Relaxed structures: Im-3m W(111) on Fm-3m Rb2Te(111)

7 cells of W(111) on 4 of Rb2Te(111), with [3-1-2] along [10-1]; the film is strained by +1.6% and +1.6% in the plane and −1.0% along its normal. The learned potential PET-MAD placed the film on the substrate, for up to three pairs of terminations. DFT then relaxed up to 6 Å on each side of the interface, with the rest of the substrate held and the rest of the film rigid, and the same atoms of each slab alone.

The interface (Rb32Te16W91), relaxed in r2SCAN+rVV10:
139
Lattice="12.0045 0 0 -6.0023 10.3962 0 0 0 43.2" pbc="T T F"
Rb -0.002 3.47 7.336
Rb 6 3.47 7.336
Rb -3.003 8.668 7.336
Rb 2.999 8.668 7.336
Te -0.002 0.005 8.518
Te 6 0.005 8.518
Te -3.003 5.203 8.518
Te 2.999 5.203 8.518
Rb 3.005 1.74 9.784
Rb 9.007 1.74 9.784
Rb 0.004 6.938 9.784
Rb 6.006 6.938 9.784
Rb 0 0 12.22
Rb 6.002 0 12.22
Rb -3.001 5.198 12.22
Rb 3.001 5.198 12.22
Te 3.001 1.733 13.445
Te 9.003 1.733 13.445
Te 0 6.931 13.445
Te 6.002 6.931 13.445
Rb 0 3.465 14.67
Rb 6.002 3.465 14.67
Rb -3.001 8.664 14.67
Rb 3.001 8.664 14.67
Rb 3.001 1.733 17.12
Rb 9.003 1.733 17.12
Rb 0 6.931 17.12
Rb 6.002 6.931 17.12
Te 0 3.465 18.346
Te 6.002 3.465 18.346
Te -3.001 8.664 18.346
Te 3.001 8.664 18.346
Rb 0 0 19.571
Rb 6.002 0 19.571
Rb -3.001 5.198 19.571
Rb 3.001 5.198 19.571
Rb -0.06 3.464 22.279
Rb 3.048 8.596 22.282
Rb -2.954 8.724 22.281
Rb 8.962 1.576 22.525
Rb 2.904 1.854 22.534
Rb 6.013 3.461 22.524
Rb 6.173 6.956 22.522
Te -5.992 10.392 22.703
Rb 0.009 6.929 23.116
Te -2.913 5.142 23.387
Te 3.017 5.287 23.398
Te -0.071 10.353 23.389
W 4.363 1.467 25.519
W 8.555 3.021 25.522
W 0.978 4.391 25.489
W 5.118 5.884 25.518
W -2.671 7.349 25.487
W 1.716 9.033 25.488
W -5.992 10.391 25.451
W 9.448 0.527 26.206
W 1.747 1.952 26.204
W -1.663 4.937 26.179
W 2.568 6.485 26.176
W 6.83 7.907 26.206
W -0.885 9.368 26.18
W 6.008 3.462 26.257
W 6.9 1.022 27.025
W -0.828 2.476 26.965
W 3.442 3.913 27.027
W 7.684 5.459 27.026
W 0.005 6.93 26.965
W 4.281 8.431 26.962
W -3.434 9.877 26.962
W 4.295 1.466 27.993
W 8.592 2.976 27.995
W 0.872 4.443 27.97
W 5.134 5.939 27.991
W -2.577 7.419 27.971
W 1.724 8.917 27.971
W -5.995 10.39 28.004
W -1.696 4.951 28.85
W -0.853 9.394 28.85
W 9.452 0.498 28.863
W 1.722 1.965 28.865
W 6.009 3.463 28.891
W 2.574 6.439 28.851
W 6.854 7.923 28.865
W -0.849 2.478 29.75
W 0.007 6.929 29.737
W 4.288 8.414 29.75
W -3.421 9.894 29.748
W 6.866 0.986 29.753
W 3.433 3.959 29.754
W 7.725 5.446 29.754
W 4.294 1.482 30.677
W 8.581 2.968 30.677
W 0.864 4.453 30.677
W 5.151 5.938 30.677
W -2.566 7.423 30.677
W 1.721 8.908 30.677
W -5.996 10.393 30.677
W 9.44 0.493 31.59
W 1.723 1.978 31.59
W 6.01 3.463 31.59
W -1.707 4.948 31.59
W 2.58 6.434 31.59
W 6.867 7.919 31.59
W -0.85 9.404 31.59
W 6.868 0.988 32.483
W -0.849 2.473 32.483
W 3.438 3.958 32.483
W 7.725 5.444 32.483
W 0.008 6.929 32.483
W 4.295 8.414 32.483
W -3.422 9.899 32.483
W 4.297 1.483 33.413
W 8.584 2.968 33.413
W 0.867 4.453 33.413
W 5.154 5.938 33.413
W -2.563 7.423 33.413
W 1.724 8.909 33.413
W -5.993 10.394 33.413
W 9.443 0.495 34.312
W 1.726 1.98 34.312
W 6.013 3.465 34.312
W -1.704 4.951 34.312
W 2.583 6.436 34.312
W 6.87 7.921 34.312
W -0.847 9.406 34.312
W 6.871 0.988 35.129
W -0.846 2.474 35.129
W 3.441 3.959 35.129
W 7.729 5.444 35.129
W 0.011 6.929 35.129
W 4.299 8.414 35.129
W -3.418 9.899 35.129
W 4.295 1.481 35.911
W 8.583 2.966 35.911
W 0.866 4.452 35.911
W 5.153 5.937 35.911
W -2.564 7.422 35.911
W 1.723 8.907 35.911
W -5.994 10.392 35.911

The strained slab of Im-3m W(111) alone (W91), relaxed in r2SCAN+rVV10:
91
Lattice="12.0045 0 0 -6.0023 10.3962 0 0 0 24" pbc="T T F"
W 4.294 1.475 6.828
W 8.58 2.959 6.832
W 0.862 4.444 6.828
W 5.148 5.93 6.828
W -2.568 7.416 6.827
W 1.721 8.901 6.832
W -5.997 10.387 6.832
W 9.435 0.493 7.54
W 1.717 1.978 7.543
W 6.007 3.463 7.543
W -1.712 4.947 7.542
W 2.575 6.436 7.543
W 6.862 7.92 7.543
W -0.853 9.405 7.542
W 6.863 0.989 8.235
W -0.856 2.474 8.235
W 3.432 3.96 8.233
W 7.72 5.445 8.233
W 0.002 6.931 8.233
W 4.289 8.417 8.235
W -3.427 9.901 8.232
W 4.292 1.483 9.283
W 8.58 2.966 9.287
W 0.865 4.453 9.283
W 5.15 5.936 9.283
W -2.567 7.423 9.282
W 1.72 8.908 9.287
W -5.998 10.393 9.287
W 9.438 0.492 10.154
W 1.721 1.977 10.152
W 6.01 3.462 10.152
W -1.709 4.947 10.151
W 2.579 6.434 10.152
W 6.866 7.918 10.151
W -0.851 9.403 10.151
W 3.436 3.959 11.05
W 6.865 0.99 11.052
W -0.85 2.475 11.052
W 7.723 5.447 11.05
W 0.005 6.928 11.05
W 4.293 8.414 11.052
W -3.422 9.9 11.05
W 4.293 1.483 11.986
W 8.58 2.968 11.986
W 0.863 4.453 11.986
W 5.15 5.939 11.986
W -2.567 7.424 11.986
W 1.721 8.909 11.986
W -5.997 10.394 11.986
W 9.439 0.493 12.899
W 1.722 1.979 12.899
W 6.009 3.464 12.899
W -1.708 4.949 12.899
W 2.579 6.434 12.899
W 6.866 7.919 12.899
W -0.851 9.405 12.899
W 6.867 0.989 13.791
W -0.85 2.474 13.791
W 3.437 3.959 13.791
W 7.724 5.444 13.791
W 0.007 6.929 13.791
W 4.295 8.415 13.791
W -3.423 9.9 13.791
W 4.296 1.483 14.721
W 8.583 2.969 14.721
W 0.866 4.454 14.721
W 5.153 5.939 14.721
W -2.564 7.424 14.721
W 1.723 8.909 14.721
W -5.994 10.394 14.721
W 9.442 0.496 15.621
W 1.725 1.981 15.621
W 6.012 3.466 15.621
W -1.705 4.951 15.621
W 2.582 6.436 15.621
W 6.87 7.922 15.621
W -0.848 9.407 15.621
W 6.87 0.989 16.437
W -0.847 2.474 16.437
W 3.44 3.959 16.437
W 7.728 5.444 16.437
W 0.011 6.93 16.437
W 4.298 8.415 16.437
W -3.419 9.9 16.437
W 4.295 1.482 17.219
W 8.582 2.967 17.219
W 0.865 4.452 17.219
W 5.152 5.937 17.219
W -2.565 7.423 17.219
W 1.722 8.908 17.219
W -5.995 10.393 17.219
